Relaxed structures: amorphous Co45Fe35Al10B10

A learned potential made each cell by melting and quenching, and DFT then relaxed it at 0 K.

A cell of the glass, with its volume free (Al10B10Co44Fe34), relaxed in r2SCAN:
98
Lattice="10.255 0 0 0 10.255 0 0 0 10.255" pbc="T T T"
Fe 3.01 6.508 0.111
B 0.77 6.575 0.117
Co 6.701 1.217 0.25
Co 6.845 3.56 0.327
Co 5.088 7.915 0.422
Fe 3.04 9.077 0.496
Co 2.754 1.163 0.894
Co 7.084 9.128 0.925
Al 5.154 5.149 0.988
Co 2.94 3.557 1.207
Fe 4.881 0.569 1.543
Fe 9.42 6.189 1.487
Co 1.119 8.073 1.527
Co 0.045 3.982 1.624
B 8.309 7.822 1.697
Al 9.353 9.909 1.671
Co 8.339 2.274 1.765
B 1.464 10.021 1.766
Co 1.653 5.765 2.035
Co 6.548 6.83 2.118
Fe 0.793 1.665 2.242
Co 5.654 2.882 2.223
Co 7.699 4.561 2.42
Al 3.827 7.17 2.424
Co 7.009 0.59 2.678
Co 5.37 8.904 2.689
Fe 3.082 9.675 2.987
Fe 3.74 4.781 3.155
Al 3.5 2.049 3.266
Co 1.6 3.671 3.343
Fe 9.782 7.846 3.343
B 8.134 6.431 3.428
Fe 7.502 8.673 3.543
Fe 9.491 3.182 3.684
Fe 10.134 5.524 3.734
Co 0.87 9.723 3.749
Fe 9.061 0.812 3.901
Co 1.947 7.39 3.911
Fe 7.135 2.509 4.109
Co 5.218 0.405 4.236
B 1.99 5.354 4.304
Fe 6.097 6.549 4.326
Co 1.078 1.778 4.61
Fe 5.47 4.168 4.681
Al 4.272 8.45 4.815
Co 8.006 4.677 4.852
B 0.609 8.153 5.252
Co 9.029 9.174 5.263
Fe 3.02 3.441 5.38
Fe 3.672 6.012 5.421
Fe 2.991 0.564 5.45
Fe 8.866 6.804 5.581
Fe 7.195 0.622 5.721
Fe 0.468 4.119 5.721
Co 5.044 2.048 5.784
Fe 9.12 2.292 6.009
Co 1.251 6.272 5.977
Al 6.802 8.386 6.043
Fe 0.568 10.226 6.212
Co 2.41 8.501 6.396
Fe 6.505 5.818 6.515
Co 6.875 3.192 6.661
Co 1.559 2.123 6.823
Co 4.682 4.456 7.026
Fe 4.793 7.479 6.952
Fe 4.696 9.899 6.998
Fe 8.689 4.723 7.159
Co 0.063 7.991 7.202
B 8.221 1.156 7.492
Co 2.255 4.261 7.498
Co 8.479 9.444 7.533
Co 3.864 2.127 7.736
Fe 2.813 6.483 7.829
Co 8.037 6.947 7.987
Fe 6.298 1.089 8.107
Co 10.133 1.161 8.102
Co 0.115 3.498 8.15
Al 2.347 0.068 8.201
Co 0.313 5.951 8.224
B 5.652 3.086 8.431
B 0.023 9.489 8.511
Co 8.088 2.687 8.744
Co 6.705 4.781 8.67
B 3.824 8.306 8.771
Al 6.462 8.798 8.786
Fe 5.134 6.422 8.919
Fe 1.522 8.059 9.117
Co 3.842 4.405 9.224
Co 2.099 2.351 9.272
Co 4.552 0.046 9.42
Co 8.523 0.226 9.617
Al 8.98 4.786 9.803
Fe 1.388 4.577 9.923
Fe 9.362 8.025 9.87
Co 4.677 2.4 10.119
Al 10.05 2.199 10.25
Fe 7.301 6.648 10.236
Co 0.802 10.219 10.181

A cell of the glass, with its volume free (Al10B10Co46Fe36), relaxed in r2SCAN:
102
Lattice="10.4045 0 0 0 10.4045 0 0 0 10.4045" pbc="T T T"
Co 10.117 7.55 0.334
Co 7.272 0.458 0.608
Fe 4.052 2.813 0.563
Co 0.115 1.85 0.929
Co 9.405 5.016 0.92
Fe 5.929 6.658 0.851
Co 0.917 9.934 0.9
Co 3.211 5.282 1.005
Co 8.129 3.012 1.112
Fe 1.956 7.717 1.053
Fe 3.975 10.162 1.052
Co 1.63 3.497 1.334
Fe 5.598 4.282 1.603
Fe 8.969 9.518 1.608
Co 4.19 7.997 1.723
Co 8.318 7.062 1.812
Co 5.531 1.566 1.921
Fe 6.412 9.086 1.983
Co 2.671 1.372 2.146
Co 0.754 5.928 2.057
Co 7.616 4.999 2.535
Al 8.683 1.318 2.631
B 2.254 4.784 2.882
Fe 0.1 8.296 2.94
Fe 0.62 0.564 3.017
Fe 9.666 3.699 3.013
Co 2.397 9.296 2.973
Fe 3.86 3.338 3.066
Fe 3.872 6.057 3.085
Co 5.964 7.003 3.232
Fe 6.942 2.907 3.292
Fe 4.537 10.228 3.361
B 4.053 8.105 3.771
Co 8.041 8.224 3.832
Fe 1.606 2.974 3.852
Co 6.814 0.582 3.972
B 0.926 5.065 3.964
Fe 9.531 6.076 3.969
B 5.113 1.853 4.053
B 7.54 6.224 4.083
Fe 1.837 7.17 4.167
Al 5.562 4.821 4.355
Co 2.753 0.98 4.471
Fe 9.134 10.132 4.514
Co 5.89 8.864 4.7
Co 7.863 4.455 5.047
Co 1.045 9.572 5.041
Fe 2.814 4.957 5.054
Co 0.368 1.492 5.186
Co 8.574 2.105 5.195
Co 10.266 4.005 5.398
Co 3.831 2.792 5.541
B 0.542 5.933 5.507
Fe 4.336 6.887 5.51
Fe 3.368 9.178 5.522
Co 6.277 2.693 5.574
Co 4.908 0.611 5.693
Fe 9.893 7.925 5.663
B 7.821 8.781 5.768
Fe 6.803 6.689 5.957
Co 7.212 0.245 6.239
Fe 1.829 3.328 6.647
Co 8.944 5.923 6.623
Co 1.958 6.878 6.56
Fe 2.023 0.986 6.734
B 8.813 3.859 6.828
Al 4.805 4.652 6.908
Fe 5.728 8.813 6.974
Fe 9.453 10.322 7.096
Co 10.152 2.372 7.317
Al 1.619 9.081 7.403
Co 7.833 2.143 7.495
Fe 0.444 5.173 7.6
Fe 5.441 2.108 7.656
Co 7.039 4.428 7.743
Co 3.795 7.78 7.672
Fe 7.954 8.278 7.751
Al 3.985 10.385 7.892
Co 10.203 7.733 8.05
Fe 2.768 5.182 8.26
Co 3.311 2.692 8.403
Fe 6.155 6.615 8.499
Al 7.023 0.067 8.65
Co 0.784 0.506 8.785
Fe 0.988 2.988 9.135
Fe 9.033 3.781 9.094
Al 8.778 6.23 9.099
Co 1.71 7.124 9.055
Fe 9.052 1.448 9.537
Fe 4.924 4.606 9.465
Co 5.417 8.845 9.563
B 0.827 8.898 9.557
Co 9.283 9.545 9.559
Co 2.863 9.226 9.656
Co 4.986 0.947 9.794
Al 6.64 2.687 9.755
B 2.7 3.974 9.929
Al 3.935 6.954 9.869
Co 0.915 5.213 10.03
Al 2.455 1.213 10.168
Co 7.213 5.009 10.35
Co 7.543 8.161 10.299

A cell of the glass, with its volume free (Al10B10Co44Fe34), relaxed in r2SCAN:
98
Lattice="10.2646 0 0 0 10.2646 0 0 0 10.2646" pbc="T T T"
Al 2.912 4.056 0.003
Co 0.672 8.577 0.167
Fe 3.064 1.411 0.391
Fe 5.557 4.443 0.362
Fe 3.029 9.213 0.4
Fe 0.848 0.676 0.599
Co 7.009 8.78 0.556
Fe 8.411 6.967 0.709
B 7.433 5.21 0.78
Fe 9.025 1.989 0.944
Co 4.052 6.054 1.087
Co 4.953 2.42 1.332
Co 9.313 4.72 1.315
Fe 9.121 9.642 1.399
Co 6.775 0.807 1.499
Co 1.506 5.274 1.517
Fe 1.188 2.902 1.646
Al 4.994 8.104 1.827
Co 0.063 7.172 2.022
Co 2.438 7.57 2.04
Co 4.46 0.155 2.133
Al 7.165 3.399 2.098
Fe 6.228 5.916 2.315
Co 1.983 9.969 2.381
Al 3.535 4.363 2.747
Co 3.01 1.831 2.817
Al 7.875 7.873 2.814
Co 0.205 0.984 3.075
Co 9.477 3.207 3.123
B 0.018 5.161 3.062
Co 8.139 1.135 3.203
Al 5.566 1.807 3.656
Co 8.141 5.225 3.659
Co 1.68 6.139 3.749
Fe 6.169 9.476 3.698
Co 4.337 6.582 3.802
Fe 3.479 8.976 3.869
Fe 1.419 3.425 3.957
Co 9.644 6.934 4.2
Co 1.024 8.653 4.164
Fe 5.686 4.453 4.283
Fe 8.854 9.554 4.393
Co 7.651 3.034 4.608
Co 1.965 0.877 4.772
Fe 6.784 6.817 4.782
Co 3.624 2.837 4.87
B 2.781 7.33 5.109
Co 4.692 0.199 5.348
Co 9.678 1.855 5.278
Fe 10.077 4.665 5.25
Co 3.055 5.123 5.329
Co 7.164 0.954 5.393
B 0.179 9.968 5.634
B 8.651 6.245 5.733
Fe 4.714 7.985 5.72
Co 1.092 6.615 6.008
Fe 5.585 2.712 6.129
Al 6.941 8.974 6.101
Co 1.648 3.17 6.212
Fe 7.656 4.549 6.281
Co 5.261 5.637 6.337
Fe 9.508 8.089 6.289
Fe 2.174 9.085 6.312
Co 3.379 1.391 6.847
Fe 0.904 1.116 6.861
Co 8.676 0.069 7.026
Co 3.686 3.874 7.244
Co 3.203 6.966 7.283
Co 7.794 2.366 7.397
Fe 7.3 6.681 7.368
Fe 9.903 3.415 7.489
Co 9.571 5.823 7.538
B 0.261 9.521 7.496
Co 5.969 0.805 7.608
B 5.274 7.265 7.734
Fe 4.26 9.388 7.701
Fe 1.625 5.057 7.898
Fe 6.151 4.111 8.088
Co 0.916 7.733 8.109
Co 6.537 8.781 8.438
Fe 2.005 2.403 8.577
B 3.629 0.871 8.718
B 2.69 8.294 8.748
Co 1.912 10.118 8.661
Fe 4.291 5.524 8.782
Fe 9.967 0.995 8.868
Al 8.903 8.421 8.875
Co 4.559 2.607 9.083
B 8.743 2.564 9.193
Fe 8.22 4.591 9.207
Co 7.77 0.436 9.406
Co 4.566 7.849 9.572
Fe 6.443 6.501 9.653
Fe 0.291 3.493 9.836
Al 0.122 6.115 9.833
Co 2.425 6.638 9.82
Fe 6.774 2.426 9.899
Al 5.274 0.111 9.978

A cell of the glass, with its volume free (Al10B10Co46Fe36), relaxed in r2SCAN:
102
Lattice="10.4141 0 0 0 10.4141 0 0 0 10.4141" pbc="T T T"
Co 8.742 1.154 0.089
Fe 5.221 6.959 0.063
Co 5.993 4.404 0.185
Co 10.095 9.558 0.213
Al 3.373 0.977 0.349
Co 10.27 3 0.32
Co 1.025 5.119 0.542
Fe 2.656 7.269 0.456
Co 2.252 3.07 0.678
Fe 7.689 6.532 0.839
Co 10.243 7.285 0.909
Al 3.753 4.913 1.091
Fe 8.024 9.02 1.204
Co 7.052 2.259 1.289
Al 5.896 0.075 1.396
Fe 8.471 4.051 1.537
Fe 0.917 0.83 1.631
Fe 4.707 2.526 1.634
B 5.763 5.856 1.822
Co 3.607 9.387 1.892
Co 1.177 8.811 2.027
B 7.923 0.561 2.091
Co 6.052 7.892 2.215
Co 3.912 6.941 2.386
Co 9.251 1.905 2.54
Co 1.657 6.27 2.502
Co 9.794 5.66 2.575
Co 2.727 1.788 2.704
Al 0.785 3.44 2.665
Co 6.013 4.014 2.667
Co 8.668 7.672 2.983
Co 7.41 5.749 3.116
Al 9.743 9.959 3.217
Co 3.1 4.298 3.405
B 2.536 8.108 3.443
Co 7.043 9.623 3.438
Al 4.687 0.472 3.642
Fe 6.853 1.927 3.585
Fe 2.065 10.161 3.936
Fe 8.878 3.724 3.997
Co 5.136 5.854 3.982
Fe 0.494 7.752 4.109
Co 4.439 8.526 4.208
Co 4.666 2.767 4.381
Co 0.68 5.086 4.484
Fe 0.005 1.607 4.63
Fe 2.75 6.341 4.693
Co 6.699 7.443 4.671
Al 2.374 2.189 5.026
Co 6.701 4.122 5.01
Fe 8.199 0.614 5.109
Al 8.898 6.044 5.064
Co 8.699 8.622 5.105
Fe 6.131 9.506 5.637
Co 3.933 0.312 5.833
Fe 2.48 8.548 5.781
Al 4.405 4.654 5.921
Fe 0.034 9.861 5.896
B 1.999 0.12 6.143
Fe 5.944 1.702 6.063
Co 8.138 2.728 6.105
Co 10.299 3.497 6.126
Co 2.026 4.287 6.212
Co 4.614 7.198 6.233
Co 0.376 7.118 6.377
Fe 6.476 5.874 6.496
B 9.453 1.222 6.745
Co 8.137 7.323 6.948
B 4.308 9.059 6.855
Co 3.669 2.609 6.959
Co 1.028 1.488 7.121
Fe 2.54 6.34 7.175
Fe 7.926 9.675 7.236
Fe 8.558 4.758 7.388
B 9.79 8.425 7.543
B 3.372 4.366 7.814
Fe 6.098 3.663 7.875
Co 0.488 5.115 7.94
Fe 1.319 9.304 7.878
Co 5.513 10.3 7.898
Co 7.584 1.478 8.019
B 4.97 1.776 8.04
B 9.558 6.615 8.061
Fe 6.063 7.999 8.087
Fe 3.169 0.436 8.176
Fe 9.672 2.674 8.414
Fe 4.816 5.724 8.412
Co 3.558 8.035 8.505
Fe 9.696 10.41 8.498
Al 1.75 3.22 8.66
Co 7.165 5.906 8.941
Fe 0.827 7.264 9.139
Co 2.685 5.483 9.392
Fe 8.574 7.968 9.367
Co 4.113 3.244 9.454
Fe 1.021 1.136 9.639
Co 7.846 3.477 9.614
Co 7.174 9.872 9.595
Fe 5.944 1.648 9.784
Fe 9.417 5.363 9.843
Fe 4.667 9.345 10.067
Fe 2.064 9.419 10.207
